Relaxed point defects in LiSiSe2 (P2/c)

Each is one defect in a periodic cell, named by the atoms that it adds and removes. Nearby atoms may have rearranged, and its site needn't be the most stable one. Unless it was free, the lattice is the bulk crystal's, which may come from another functional.

Se in place of one Li atom (Li15Se33Si16, charge +1), relaxed in r2SCAN+rVV10:
64
Lattice="8.5663 -7.6378 -0.0876 -8.5663 -7.6378 0.0876 6.7037 0 -10.84" pbc="T T T"
Se 8.754 -5.663 -10.859
Se 8.897 -9.527 -10.767
Li 6.735 -3.835 -10.779
Se 4.727 -2.054 -10.709
Se 0.344 -9.459 -10.586
Si 7.755 -7.547 -10.29
Si -0.829 -7.449 -10.21
Si 4.139 -6.067 -8.797
Si 3.945 -13.608 -8.679
Se 2.888 -11.672 -8.285
Se 2.711 -7.822 -8.342
Se 11.208 -7.837 -8.318
Se 3.248 -4.029 -8.308
Li 4.764 -9.777 -8.195
Li 9.304 -5.513 -8.138
Li 5.293 -1.989 -8.095
Se 6.826 -11.641 -7.984
Se 7.414 -7.849 -8.003
Se 7.109 -4.04 -7.98
Se -1.258 -7.787 -7.937
Se 0.924 -4.615 -7.721
Si 6.096 -5.993 -7.587
Si 5.934 -13.638 -7.518
Si 2.299 -7.557 -6.089
Si 10.891 -7.513 -6.032
Se 5.231 -9.643 -5.563
Se 1.09 -9.475 -5.601
Se 9.761 -9.501 -5.554
Li 3.319 -11.538 -5.452
Li 7.452 -10.924 -5.539
Se 1.264 -5.566 -5.539
Li 7.659 -3.967 -5.479
Se 5.411 -2.009 -5.469
Se 1.295 -13.305 -5.316
Se 5.499 -5.833 -5.347
Li 3.447 -3.711 -5.252
Se -3.016 -5.855 -5.166
Si 4.287 -7.764 -4.908
Si -4.216 -7.807 -4.768
Si 0.661 -9.451 -3.316
Si 0.645 -1.781 -3.215
Se -0.427 -11.349 -2.899
Se 7.87 -7.566 -2.906
Se -0.52 -7.507 -2.859
Se -0.442 -3.715 -2.929
Li 5.979 -9.853 -2.761
Li 1.71 -13.131 -2.711
Li -2.642 -9.938 -2.689
Se 3.809 -11.324 -2.594
Se 3.858 -7.477 -2.646
Se 3.698 -3.71 -2.561
Se -4.621 -7.539 -2.491
Li 1.615 -5.432 -2.514
Si 2.679 -9.445 -2.199
Si 2.661 -1.772 -2.095
Si -0.953 -7.836 -0.585
Si 7.568 -7.815 -0.609
Se -2.147 -5.869 -0.198
Se 6.347 -5.87 -0.18
Se 2.011 -13.226 -0.116
Li 4.376 -11.305 -0.091
Li 4.239 -3.983 -0.053
Li -0.066 -11.533 -0.037
Se -2.039 -9.666 -0.005

Se in place of one Li atom (Li15Se33Si16, charge +3), loosely relaxed in r2SCAN+rVV10:
64
Lattice="8.5663 -7.6378 -0.0876 -8.5663 -7.6378 0.0876 6.7037 0 -10.84" pbc="T T T"
Se 8.805 -13.338 -10.781
Se 4.662 -9.589 -10.77
Se 8.804 -5.628 -10.82
Li 6.752 -3.848 -10.815
Se 8.875 -9.493 -10.729
Se 4.71 -2.065 -10.711
Se 0.333 -9.546 -10.621
Si 7.737 -7.482 -10.293
Si -0.866 -7.614 -10.218
Si 4.025 -5.93 -8.801
Si 4.055 -13.515 -8.687
Se 2.715 -4.029 -8.412
Se 3.069 -11.565 -8.273
Se 2.651 -7.765 -8.301
Se 11.356 -7.776 -8.326
Li 4.993 -9.56 -8.202
Li 9.317 -5.253 -8.183
Se 0.748 -5.577 -8.085
Li 5.063 -1.927 -8.064
Se 7.249 -7.778 -8.026
Se 6.997 -3.927 -7.986
Se 7.338 -11.682 -7.855
Se -1.155 -7.775 -7.875
Si 5.996 -5.87 -7.579
Si 6.028 -13.582 -7.468
Si 10.876 -7.478 -6.055
Si 2.349 -7.611 -5.953
Se 5.33 -9.7 -5.56
Se 1.136 -9.535 -5.564
Se 9.735 -9.488 -5.624
Li 3.291 -11.479 -5.456
Se 1.252 -5.69 -5.487
Se 5.38 -1.956 -5.493
Se 1.247 -13.259 -5.444
Li 7.557 -3.928 -5.441
Li 7.464 -11.187 -5.311
Se 5.475 -5.805 -5.328
Li 3.378 -3.69 -5.22
Se -3.003 -5.806 -5.148
Si 4.391 -7.811 -4.884
Si -4.25 -7.765 -4.754
Si 0.654 -9.419 -3.29
Si 0.68 -1.787 -3.259
Li 1.626 -13.07 -2.908
Se -0.427 -11.33 -2.854
Se -0.575 -7.497 -2.866
Se 7.96 -7.529 -2.898
Li 5.949 -9.941 -2.758
Se -0.374 -3.714 -2.838
Li -2.61 -9.852 -2.669
Se 3.714 -11.354 -2.605
Se 3.968 -7.537 -2.616
Se 3.781 -3.703 -2.574
Se -4.647 -7.504 -2.471
Li 1.719 -5.442 -2.512
Si 2.667 -9.425 -2.167
Si 2.695 -1.794 -2.14
Si -0.969 -7.765 -0.587
Si 7.528 -7.819 -0.633
Li -0.032 -11.325 -0.199
Li 4.436 -11.215 -0.212
Se -2.201 -5.797 -0.192
Se 6.442 -5.815 -0.184
Li 4.366 -3.909 -0.07

Se in place of one Li atom (Li15Se33Si16, charge -1), loosely relaxed in r2SCAN+rVV10:
64
Lattice="8.5663 -7.6378 -0.0876 -8.5663 -7.6378 0.0876 6.7037 0 -10.84" pbc="T T T"
Se 8.734 -5.533 -10.859
Li 6.637 -3.835 -10.815
Se 6.162 -10.268 -10.693
Se 0.294 -9.514 -10.64
Se 9.206 -9.305 -10.626
Si 7.811 -7.454 -10.273
Si -0.848 -7.507 -10.215
Si 4.117 -13.486 -8.689
Si 4.092 -5.854 -8.689
Se 3.098 -11.534 -8.319
Se 2.783 -7.744 -8.268
Se 11.391 -7.73 -8.294
Se 2.949 -3.968 -8.309
Li 4.941 -2.135 -8.207
Li 5.373 -9.932 -8.143
Li 0.832 -5.49 -8.124
Li 9.37 -5.254 -8.111
Se 7.387 -7.719 -7.982
Se 7.093 -3.916 -7.997
Se -1.255 -7.829 -7.932
Se 7.337 -11.683 -7.674
Si 6.128 -13.524 -7.531
Si 6.081 -5.854 -7.508
Si 2.424 -7.508 -5.988
Si 10.888 -7.471 -6.035
Se 9.699 -9.466 -5.66
Li -1.005 -10.685 -5.626
Se 1.303 -9.484 -5.515
Li 3.295 -3.83 -5.455
Se 5.262 -2.017 -5.546
Se 1.3 -13.25 -5.395
Li 3.383 -11.449 -5.426
Se 5.461 -9.658 -5.441
Se 5.592 -5.809 -5.251
Se 1.399 -5.68 -5.308
Se -3.053 -5.856 -5.187
Li -0.801 -4.397 -5.166
Si 4.421 -7.798 -4.89
Si -4.258 -7.789 -4.76
Si 0.666 -9.481 -3.251
Si 0.64 -1.766 -3.309
Se -0.56 -11.329 -3.212
Li -2.707 -9.955 -2.863
Se 7.969 -7.498 -2.905
Li 5.923 -9.936 -2.76
Se -0.538 -7.557 -2.794
Se -0.399 -3.687 -2.822
Li 1.464 -13.066 -2.679
Li 1.688 -5.541 -2.673
Se 3.711 -11.384 -2.555
Se 3.937 -7.555 -2.622
Se 3.677 -3.721 -2.639
Se -4.67 -7.528 -2.492
Si 2.633 -1.803 -2.155
Si 2.688 -9.454 -2.074
Si 7.55 -7.81 -0.627
Si -0.872 -8.019 -0.527
Se -2.753 -9.376 -0.296
Se 6.358 -5.849 -0.213
Se -2.049 -5.829 -0.073
Li 4.25 -4.212 -0.138
Se 1.99 -13.27 -0.02
Li -4.297 -4.387 -0.042
Se -2.061 -2.023 0.018

Se in place of one Li atom (Li15Se33Si16, charge -3), loosely relaxed in r2SCAN+rVV10:
64
Lattice="8.5663 -7.6378 -0.0876 -8.5663 -7.6378 0.0876 6.7037 0 -10.84" pbc="T T T"
Li 6.549 -11.538 -10.66
Li 2.44 -11.019 -10.708
Se 8.91 -9.408 -10.739
Se 0.299 -9.456 -10.612
Li 1.944 -4.489 -10.519
Si 7.737 -7.453 -10.295
Si -0.679 -7.35 -9.87
Si 4.237 -5.867 -8.752
Si 3.908 -13.434 -8.686
Se 2.873 -11.499 -8.276
Se 11.207 -7.707 -8.335
Se 0.881 -6.53 -8.333
Se 3.125 -3.996 -8.256
Li 4.919 -2.206 -8.306
Se 3.622 -7.989 -8.209
Li 9.322 -5.38 -8.189
Se 7.464 -7.685 -8.003
Se 7.237 -3.851 -7.975
Se 7.018 -11.669 -7.948
Li 5.246 -9.885 -7.866
Se -1.955 -7.971 -7.874
Si 6.184 -5.779 -7.576
Si 5.856 -13.514 -7.498
Si 2.125 -7.35 -6.372
Si 10.858 -7.467 -6.052
Se 1.076 -9.391 -5.621
Se 9.665 -9.421 -5.641
Li 3.431 -3.931 -5.577
Li -1.023 -11.041 -5.455
Li -0.591 -4.322 -5.505
Se 1.292 -13.219 -5.41
Se 5.539 -5.834 -5.357
Se 5.263 -2.021 -5.371
Li 3.326 -11.39 -5.334
Se 5.335 -9.634 -5.347
Si 4.128 -7.772 -5.071
Se -3.131 -5.751 -5.12
Se 1.523 -5.553 -5.122
Si -4.27 -7.753 -4.749
Si 0.694 -9.381 -3.339
Si 0.637 -1.769 -3.28
Se -0.443 -11.268 -2.985
Li 1.435 -13.203 -2.865
Se -0.435 -3.684 -2.916
Se -0.537 -7.463 -2.84
Se 7.985 -7.522 -2.827
Li -2.616 -9.859 -2.666
Li 5.927 -9.793 -2.739
Se 3.917 -7.502 -2.682
Li 1.903 -5.604 -2.622
Se 3.755 -11.326 -2.472
Se -4.699 -7.489 -2.484
Se 3.8 -3.657 -2.459
Si 2.698 -9.394 -2.167
Si 2.638 -1.782 -2.113
Si -0.978 -7.752 -0.578
Si 7.742 -7.791 -0.452
Se 1.657 -13.156 -0.395
Se -2.146 -5.762 -0.213
Se 6.358 -5.842 -0.16
Se -1.957 -9.657 -0.053
Li -0.015 -3.731 -0.108
Se 2.023 -5.571 -0.047
Se -2.03 -1.993 -0.018

Se in place of one Li atom (Li15Se33Si16, charge +2, atomic moments summing to 0.6 μB), relaxed in r2SCAN+rVV10:
64
Lattice="8.5663 -7.6378 -0.0876 -8.5663 -7.6378 0.0876 6.7037 0 -10.84" pbc="T T T"
Se 8.747 -13.237 -10.824
Se 8.769 -5.651 -10.842
Li 6.743 -3.849 -10.806
Se 8.894 -9.52 -10.743
Se 4.734 -2.056 -10.698
Se 0.339 -9.487 -10.596
Si 7.745 -7.526 -10.292
Si -0.846 -7.52 -10.183
Si 4.093 -6.057 -8.8
Si 3.983 -13.559 -8.683
Se 2.941 -4.07 -8.397
Se 2.951 -11.62 -8.286
Se 2.776 -7.891 -8.297
Se 11.276 -7.81 -8.324
Li 4.857 -9.658 -8.193
Li 9.298 -5.402 -8.16
Se 0.845 -5.223 -8.052
Li 5.25 -1.898 -8.071
Se 7.321 -7.812 -8.014
Se 7.05 -3.976 -7.982
Se 6.955 -11.581 -7.912
Se -1.219 -7.749 -7.887
Si 6.046 -5.922 -7.578
Si 5.956 -13.576 -7.486
Si 2.333 -7.588 -6.024
Si 10.871 -7.508 -6.048
Se 1.117 -9.511 -5.583
Se 9.74 -9.517 -5.601
Se 1.256 -5.634 -5.555
Li 3.294 -11.51 -5.461
Se 5.271 -9.664 -5.545
Li 7.603 -3.925 -5.455
Se 5.369 -2.001 -5.475
Se 1.261 -13.294 -5.374
Li 7.453 -10.996 -5.431
Se 5.483 -5.815 -5.333
Li 3.401 -3.724 -5.229
Se -3.03 -5.833 -5.146
Si 4.332 -7.784 -4.875
Si -4.245 -7.79 -4.764
Si 0.665 -9.443 -3.304
Si 0.662 -1.806 -3.242
Se -0.41 -11.352 -2.869
Se 7.932 -7.555 -2.898
Se -0.544 -7.512 -2.87
Se -0.414 -3.735 -2.894
Li 1.691 -13.106 -2.805
Li -2.621 -9.929 -2.676
Li 5.975 -9.91 -2.713
Se 3.771 -11.339 -2.608
Se 3.918 -7.507 -2.607
Se 3.732 -3.714 -2.558
Se -4.647 -7.524 -2.482
Li 1.664 -5.466 -2.531
Si 2.678 -9.438 -2.177
Si 2.674 -1.787 -2.115
Si -0.955 -7.819 -0.596
Si 7.559 -7.809 -0.615
Li 4.426 -11.258 -0.184
Se -2.164 -5.853 -0.192
Se 6.393 -5.84 -0.182
Li -0.058 -11.423 -0.097
Li 4.276 -3.967 -0.057
Se -2.043 -9.642 0.016

Se in place of one Li atom (Li15Se33Si16, charge -2, atomic moments summing to 0.7 μB), loosely relaxed in r2SCAN+rVV10:
64
Lattice="8.5663 -7.6378 -0.0876 -8.5663 -7.6378 0.0876 6.7037 0 -10.84" pbc="T T T"
Se 8.807 -13.377 -10.837
Li 6.542 -3.863 -10.758
Se 4.634 -1.995 -10.799
Se 0.259 -9.545 -10.616
Se 9.457 -9.048 -10.633
Si 7.734 -7.435 -10.293
Si -0.842 -7.537 -10.165
Si 4.06 -13.518 -8.669
Li 5.284 -10.131 -8.711
Si 4.029 -5.787 -8.717
Se 2.996 -11.602 -8.257
Se 11.377 -7.772 -8.264
Se 2.649 -7.634 -8.234
Se 2.901 -3.904 -8.194
Li 4.919 -2.147 -8.162
Li 0.827 -5.466 -8.097
Li 9.276 -5.32 -8.138
Se 7.306 -7.72 -8.025
Se 7.054 -3.92 -8.013
Se -1.299 -7.858 -7.885
Se 7.237 -11.701 -7.784
Si 6.069 -13.558 -7.516
Si 6.004 -5.845 -7.515
Si 2.394 -7.463 -5.959
Si 10.865 -7.479 -6.013
Li -1.001 -10.503 -5.728
Se 9.67 -9.46 -5.611
Se 5.438 -9.654 -5.516
Se 1.338 -9.482 -5.512
Se 5.22 -2.03 -5.476
Se 1.258 -13.267 -5.408
Li 3.381 -11.428 -5.424
Li 3.266 -3.843 -5.447
Se -3.048 -5.865 -5.164
Se 5.621 -5.821 -5.244
Se 1.347 -5.66 -5.216
Li -0.845 -4.236 -5.231
Si 4.424 -7.793 -4.929
Si -4.286 -7.787 -4.737
Se -0.591 -11.382 -3.386
Si 0.63 -1.785 -3.257
Si 0.667 -9.541 -3.227
Se 7.974 -7.499 -2.882
Li 5.879 -9.896 -2.814
Se -0.574 -7.667 -2.755
Se -0.45 -3.685 -2.805
Li 1.498 -13.09 -2.677
Se 3.965 -7.568 -2.664
Li -2.626 -9.949 -2.636
Li 1.679 -5.549 -2.64
Se 3.716 -3.695 -2.571
Se 3.718 -11.387 -2.53
Se -4.731 -7.482 -2.493
Si 2.686 -9.455 -2.076
Si 2.639 -1.789 -2.12
Si -0.706 -8.515 -0.57
Si 7.56 -7.794 -0.601
Se 0.279 -10.558 -0.325
Se 6.372 -5.833 -0.176
Se 1.933 -5.509 -0.051
Li 4.384 -3.932 -0.074
Se -2.723 -9.231 -0.023
Se -2.07 -5.738 -0.026
Li -4.16 -4.266 0.007

Se in place of one Si atom (Li16Se33Si15, charge +2), loosely relaxed in r2SCAN+rVV10:
64
Lattice="8.5663 -7.6378 -0.0876 -8.5663 -7.6378 0.0876 6.7037 0 -10.84" pbc="T T T"
Li 2.479 -11.166 -10.795
Se 4.629 -1.921 -10.699
Se 8.694 -9.709 -10.568
Se 0.283 -9.436 -10.632
Si 7.637 -7.699 -10.261
Si -0.862 -7.43 -10.212
Si 3.976 -13.513 -8.7
Si 4.032 -5.849 -8.748
Se 2.833 -11.632 -8.295
Li 4.763 -9.827 -8.32
Se 2.799 -7.785 -8.263
Se 11.299 -7.788 -8.308
Se 2.984 -3.935 -8.322
Se 7.242 -4.041 -8.16
Li 0.733 -5.307 -8.097
Li 5.092 -2.134 -8.113
Se 7.377 -7.745 -7.988
Se -1.227 -7.692 -7.922
Li 9.401 -5.6 -7.919
Se 7.003 -11.519 -7.814
Si 6.062 -5.873 -7.66
Si 5.978 -13.503 -7.54
Si 2.391 -7.504 -6.019
Si 10.933 -7.544 -6.016
Se 5.535 -9.698 -5.891
Se 9.689 -9.484 -5.638
Li -0.697 -11.478 -5.519
Li 3.39 -11.482 -5.487
Se 1.314 -9.462 -5.465
Se 5.47 -2.049 -5.494
Se 5.563 -5.709 -5.394
Se 1.473 -5.621 -5.396
Li 3.385 -3.743 -5.443
Se 1.377 -13.316 -5.255
Se -3.069 -5.832 -5.186
Li -0.911 -4.171 -5.237
Si -4.172 -7.853 -4.773
Se 4.472 -7.854 -4.842
Si 0.638 -1.735 -3.292
Si 0.642 -9.385 -3.222
Se -0.392 -11.342 -2.945
Se -0.636 -7.481 -2.862
Se 7.826 -7.539 -2.939
Li 1.531 -5.447 -2.823
Se -0.394 -3.677 -2.808
Li 1.83 -13.021 -2.678
Li -2.643 -9.982 -2.732
Se 3.858 -11.005 -2.62
Li 6.129 -9.818 -2.559
Se -4.567 -7.54 -2.497
Se 3.672 -3.686 -2.541
Si 2.65 -1.734 -2.148
Se 3.457 -7.158 -1.971
Si 2.554 -9.326 -1.931
Si -1.069 -7.777 -0.603
Si 7.537 -7.732 -0.631
Li -0.119 -11.51 -0.169
Se 2.292 -5.994 -0.155
Se -2.181 -5.784 -0.172
Se 6.354 -5.765 -0.206
Li -0.108 -3.596 -0.095
Se 2.021 -13.191 -0.033
Se -2.068 -9.66 -0.039
Li -4.221 -3.817 -0.029

Se in place of one Si atom (Li16Se33Si15, charge -2), loosely relaxed in r2SCAN+rVV10:
64
Lattice="8.5663 -7.6378 -0.0876 -8.5663 -7.6378 0.0876 6.7037 0 -10.84" pbc="T T T"
Se 4.67 -9.63 -10.777
Li 2.257 -4.092 -10.776
Li 11.11 -4.038 -10.812
Se 4.7 -2.057 -10.776
Se 8.878 -9.454 -10.688
Si 7.702 -7.472 -10.294
Si -0.872 -7.542 -10.131
Se 5.971 -12.759 -9.095
Si 4.03 -5.828 -8.672
Se 2.819 -7.758 -8.258
Se 11.508 -7.475 -8.273
Se 2.895 -3.968 -8.286
Li 5.446 -1.819 -8.206
Li 5.295 -9.851 -8.069
Li 0.604 -5.567 -8.1
Li 9.368 -5.326 -8.122
Se 2.862 -11.359 -8.043
Se -0.883 -7.986 -7.964
Se 7.285 -7.747 -8.025
Se 7.141 -3.939 -7.983
Si 4.155 -13.155 -7.774
Se 7.401 -11.429 -7.629
Si 6.049 -5.833 -7.556
Si 10.752 -7.544 -6.058
Si 2.398 -7.511 -5.989
Se 9.61 -9.54 -5.8
Se 5.087 -13.34 -5.585
Se 1.165 -9.443 -5.498
Li 3.398 -3.822 -5.522
Se 5.325 -1.936 -5.544
Li -1.035 -11.158 -5.442
Se 5.455 -9.647 -5.399
Se 1.149 -13.33 -5.348
Li 3.212 -11.343 -5.255
Se 5.564 -5.801 -5.289
Se 1.446 -5.65 -5.299
Li -0.991 -4.907 -5.305
Si 4.394 -7.81 -4.88
Si -4.354 -7.763 -4.838
Si 0.682 -1.889 -3.418
Si 0.666 -9.357 -3.254
Se -0.452 -11.268 -2.945
Se 8.03 -7.657 -2.945
Se -0.376 -3.808 -2.927
Se -0.649 -7.482 -2.829
Li 1.57 -13.26 -2.722
Li 6.032 -9.937 -2.712
Li -2.641 -9.804 -2.688
Li 1.812 -5.493 -2.684
Se 3.708 -11.31 -2.56
Se -4.625 -7.549 -2.555
Se 3.942 -7.515 -2.603
Se 3.865 -3.744 -2.593
Si 2.696 -1.866 -2.263
Si 2.674 -9.383 -2.111
Si 7.532 -7.778 -0.637
Se 6.23 -5.958 -0.584
Si -1.033 -7.765 -0.538
Li -0.11 -11.417 -0.353
Se 1.997 -13.302 -0.145
Se -2.174 -5.781 -0.112
Li 0.037 -3.731 -0.098
Se -6.369 -9.498 0.048
Se 2.026 -5.609 -0.039

Se in place of one Si atom (Li16Se33Si15, charge -4), loosely relaxed in r2SCAN+rVV10:
64
Lattice="8.5663 -7.6378 -0.0876 -8.5663 -7.6378 0.0876 6.7037 0 -10.84" pbc="T T T"
Se 4.679 -2.072 -10.776
Li 2.478 -11.115 -10.657
Se 0.269 -9.475 -10.695
Se 8.753 -5.74 -10.675
Li 6.751 -3.975 -10.717
Se 8.547 -9.61 -10.563
Se 4.609 -9.605 -10.544
Si -0.92 -7.492 -10.386
Si 7.681 -7.613 -10.09
Si 3.95 -13.55 -8.697
Li 0.871 -5.121 -8.679
Si 3.918 -5.792 -8.569
Se 2.233 -7.419 -8.374
Se 11.262 -7.808 -8.3
Se 7.164 -11.828 -8.238
Se 2.959 -11.623 -8.212
Se -1.454 -7.895 -8.157
Li 9.245 -5.361 -8.104
Se 2.955 -3.829 -8.147
Li 5.028 -2.203 -8.124
Se 7.02 -3.97 -8.033
Se 7.209 -7.72 -7.819
Si 6.004 -13.6 -7.659
Li 5.539 -9.931 -7.634
Si 5.925 -5.839 -7.353
Si 1.828 -7.586 -6.077
Si 10.887 -7.537 -5.994
Se 9.615 -9.451 -5.65
Se 0.045 -8.962 -5.608
Se 3.588 -8.898 -5.568
Li 3.541 -4.14 -5.5
Se 5.247 -2.187 -5.473
Se 1.406 -13.233 -5.361
Li 7.372 -4.027 -5.373
Li 3.964 -11.576 -5.274
Se 6.217 -10.33 -5.28
Se -2.953 -5.986 -5.26
Se 5.57 -5.799 -5.185
Se 1.527 -5.652 -5.036
Li -0.735 -4.491 -4.941
Si -4.197 -7.909 -4.821
Si 0.616 -9.259 -3.379
Si 3.012 -9.202 -3.329
Si 0.68 -1.848 -3.285
Se 7.872 -7.638 -2.995
Li 6.067 -9.987 -2.878
Li 1.643 -12.869 -2.822
Se -0.383 -11.203 -2.819
Se 3.694 -11.241 -2.624
Se -0.638 -7.458 -2.56
Se -0.116 -3.796 -2.561
Se -4.52 -7.573 -2.531
Li -2.557 -9.766 -2.449
Li 2.118 -5.74 -2.434
Se 3.887 -3.69 -2.413
Se 4.045 -7.589 -2.246
Si 2.721 -1.798 -2.191
Si 7.484 -7.833 -0.727
Li 4.092 -9.469 -0.591
Se 2.004 -13.33 -0.316
Si -1.064 -7.728 -0.297
Se 6.314 -5.868 -0.219
Li -0.052 -11.381 -0.027
Se -2.315 -5.785 -0.016

Se in place of one Si atom (Li16Se33Si15, charge +1, atomic moments summing to 0.7 μB), loosely relaxed in r2SCAN+rVV10:
64
Lattice="8.5663 -7.6378 -0.0876 -8.5663 -7.6378 0.0876 6.7037 0 -10.84" pbc="T T T"
Li 2.463 -11.14 -10.784
Se 0.298 -9.426 -10.657
Se 4.631 -1.951 -10.74
Se 8.685 -9.677 -10.571
Si 7.636 -7.654 -10.233
Si -0.876 -7.444 -10.221
Si 3.987 -13.51 -8.714
Si 4.071 -5.824 -8.702
Se 2.87 -11.62 -8.297
Se 11.298 -7.783 -8.332
Se 7.318 -3.976 -8.326
Se 2.967 -3.926 -8.309
Li 4.86 -9.806 -8.236
Se 2.895 -7.792 -8.167
Li 0.755 -5.35 -8.071
Li 5.134 -2.149 -8.141
Se 7.325 -7.711 -7.956
Li 9.401 -5.586 -8.037
Se -1.243 -7.721 -7.933
Se 7.049 -11.547 -7.849
Si 5.995 -13.501 -7.565
Si 6.112 -5.74 -7.641
Si 10.913 -7.529 -6.043
Si 2.46 -7.535 -5.912
Se 5.423 -9.783 -5.691
Se 9.697 -9.488 -5.65
Li 7.772 -3.868 -5.643
Li 3.317 -11.492 -5.463
Se 1.253 -9.462 -5.487
Se 5.666 -5.407 -5.454
Li 3.441 -3.788 -5.485
Se 5.459 -2.001 -5.493
Se 1.501 -5.638 -5.363
Se 1.337 -13.311 -5.3
Li -0.903 -4.144 -5.261
Se -3.076 -5.807 -5.213
Si -4.19 -7.814 -4.794
Se 4.471 -7.897 -4.684
Si 0.638 -1.743 -3.304
Si 0.633 -9.407 -3.236
Se 7.829 -7.545 -2.961
Se -0.414 -11.348 -2.942
Se -0.647 -7.502 -2.84
Li 1.54 -5.477 -2.79
Se -0.386 -3.689 -2.823
Li 1.792 -13.025 -2.694
Li -2.63 -9.964 -2.725
Se 3.795 -11.12 -2.557
Li 6.069 -9.886 -2.613
Se -4.595 -7.515 -2.519
Se 3.693 -3.677 -2.543
Si 2.655 -1.733 -2.169
Se 3.474 -7.234 -2.084
Si 2.546 -9.361 -1.954
Si 7.53 -7.754 -0.655
Si -1.065 -7.782 -0.573
Se 6.35 -5.784 -0.223
Li -0.103 -11.5 -0.139
Li 4.299 -11.45 -0.064
Se 2.255 -5.956 -0.144
Se -2.222 -5.813 -0.147
Li -0.08 -3.666 -0.114
Se 2.008 -13.212 -0.04
Se -2.059 -9.668 0.003

Se in place of one Si atom (Li16Se33Si15, charge -1, atomic moments summing to 0.6 μB), relaxed in r2SCAN+rVV10:
64
Lattice="8.5663 -7.6378 -0.0876 -8.5663 -7.6378 0.0876 6.7037 0 -10.84" pbc="T T T"
Se 4.696 -9.666 -10.769
Li 11.117 -4.301 -10.842
Se 0.359 -9.536 -10.735
Se 8.9 -9.448 -10.71
Si -0.843 -7.584 -10.27
Si 7.719 -7.482 -10.294
Se 6.148 -12.809 -8.876
Si 4.038 -5.832 -8.702
Se 2.781 -7.739 -8.266
Se 2.95 -3.934 -8.314
Se 11.589 -7.517 -8.236
Li 5.179 -1.921 -8.222
Se 2.967 -11.407 -8.085
Li 5.199 -9.71 -8.075
Se -1.162 -7.829 -8.05
Li 0.733 -5.444 -8.112
Li 9.351 -5.278 -8.132
Se 7.298 -7.733 -8.02
Se 7.108 -3.912 -8.002
Si 4.204 -13.21 -7.668
Si 6.047 -5.827 -7.564
Se 7.438 -11.359 -7.527
Si 10.775 -7.555 -6.035
Si 2.383 -7.493 -5.989
Se 9.653 -9.56 -5.769
Se 5.082 -13.34 -5.479
Se 1.133 -9.417 -5.542
Se 9.729 -5.688 -5.484
Li 3.401 -3.804 -5.501
Se 5.352 -1.925 -5.524
Li -1.07 -11.23 -5.436
Se 5.429 -9.62 -5.415
Li 3.196 -11.289 -5.292
Se 5.548 -5.777 -5.301
Se 1.42 -5.624 -5.344
Li -1.02 -4.882 -5.189
Si 4.381 -7.78 -4.874
Si -4.348 -7.786 -4.775
Si 0.684 -1.886 -3.393
Si 0.662 -9.357 -3.28
Se -0.433 -11.28 -2.972
Se 8.029 -7.634 -3.015
Se -0.378 -3.795 -2.891
Li 1.602 -13.205 -2.753
Li 6.007 -9.935 -2.752
Se -0.645 -7.489 -2.826
Li -2.633 -9.846 -2.675
Li 1.784 -5.493 -2.693
Se 3.701 -11.302 -2.589
Se 3.943 -7.49 -2.6
Se 3.849 -3.76 -2.588
Se -4.626 -7.571 -2.498
Si 2.699 -1.882 -2.228
Si 2.675 -9.371 -2.134
Si 7.546 -7.788 -0.725
Si -1.014 -7.794 -0.535
Se 6.364 -5.896 -0.531
Li -0.222 -11.639 -0.419
Se 2.025 -13.304 -0.129
Se -2.177 -5.808 -0.134
Li -0.011 -3.759 -0.074
Se 2.019 -5.603 -0.033
Li -4.372 -3.992 0.015
Se -2.039 -2.03 -0.003

Se in place of one Si atom (Li16Se33Si15, charge -3, atomic moments summing to 0.6 μB), loosely relaxed in r2SCAN+rVV10:
64
Lattice="8.5663 -7.6378 -0.0876 -8.5663 -7.6378 0.0876 6.7037 0 -10.84" pbc="T T T"
Se 4.711 -2.065 -10.772
Li 2.464 -11.159 -10.657
Se 0.267 -9.484 -10.667
Se 8.721 -5.694 -10.724
Li 6.7 -3.976 -10.743
Se 8.528 -9.58 -10.613
Se 4.615 -9.611 -10.542
Si -0.911 -7.49 -10.352
Si 7.672 -7.578 -10.118
Si 4.01 -13.529 -8.688
Si 3.937 -5.773 -8.569
Li 0.925 -5.182 -8.627
Se 11.314 -7.788 -8.303
Se 2.3 -7.453 -8.313
Se 2.998 -11.616 -8.197
Se -1.43 -7.912 -8.125
Li 9.239 -5.347 -8.136
Se 2.967 -3.816 -8.13
Li 5.048 -2.198 -8.111
Se 7.289 -11.826 -7.997
Se 7.036 -3.959 -7.996
Li 5.478 -9.935 -7.943
Se 7.27 -7.717 -7.842
Si 6.05 -13.619 -7.606
Si 5.95 -5.853 -7.384
Si 1.856 -7.548 -6.031
Si 10.895 -7.515 -6.011
Se 9.681 -9.464 -5.64
Se 0.09 -8.959 -5.582
Se 3.477 -9.071 -5.459
Li 3.581 -4.115 -5.488
Se 1.406 -13.223 -5.361
Se 5.963 -10.068 -5.438
Se 5.295 -2.14 -5.438
Li 3.807 -11.712 -5.334
Li -0.7 -4.328 -5.254
Li 7.351 -4.135 -5.341
Se -2.931 -5.995 -5.224
Se 5.511 -5.891 -5.231
Se 1.552 -5.629 -4.994
Si -4.212 -7.893 -4.782
Si 0.588 -9.286 -3.326
Si 0.675 -1.82 -3.284
Si 2.963 -9.258 -3.184
Se 7.9 -7.59 -2.992
Li 6.049 -9.929 -2.923
Li 1.687 -12.925 -2.783
Se -0.391 -11.25 -2.816
Se -0.277 -3.748 -2.734
Se 3.747 -11.286 -2.582
Se -0.686 -7.482 -2.577
Li -2.556 -9.798 -2.5
Se -4.592 -7.551 -2.511
Li 2.162 -5.806 -2.446
Se 3.869 -3.687 -2.423
Se 4.077 -7.62 -2.225
Si 2.698 -1.809 -2.159
Si 7.507 -7.822 -0.72
Li 4.128 -9.487 -0.517
Si -1.079 -7.717 -0.31
Se 1.981 -13.292 -0.232
Se 6.365 -5.838 -0.204
Li -0.037 -11.355 -0.08
Se -2.347 -5.794 -0.018
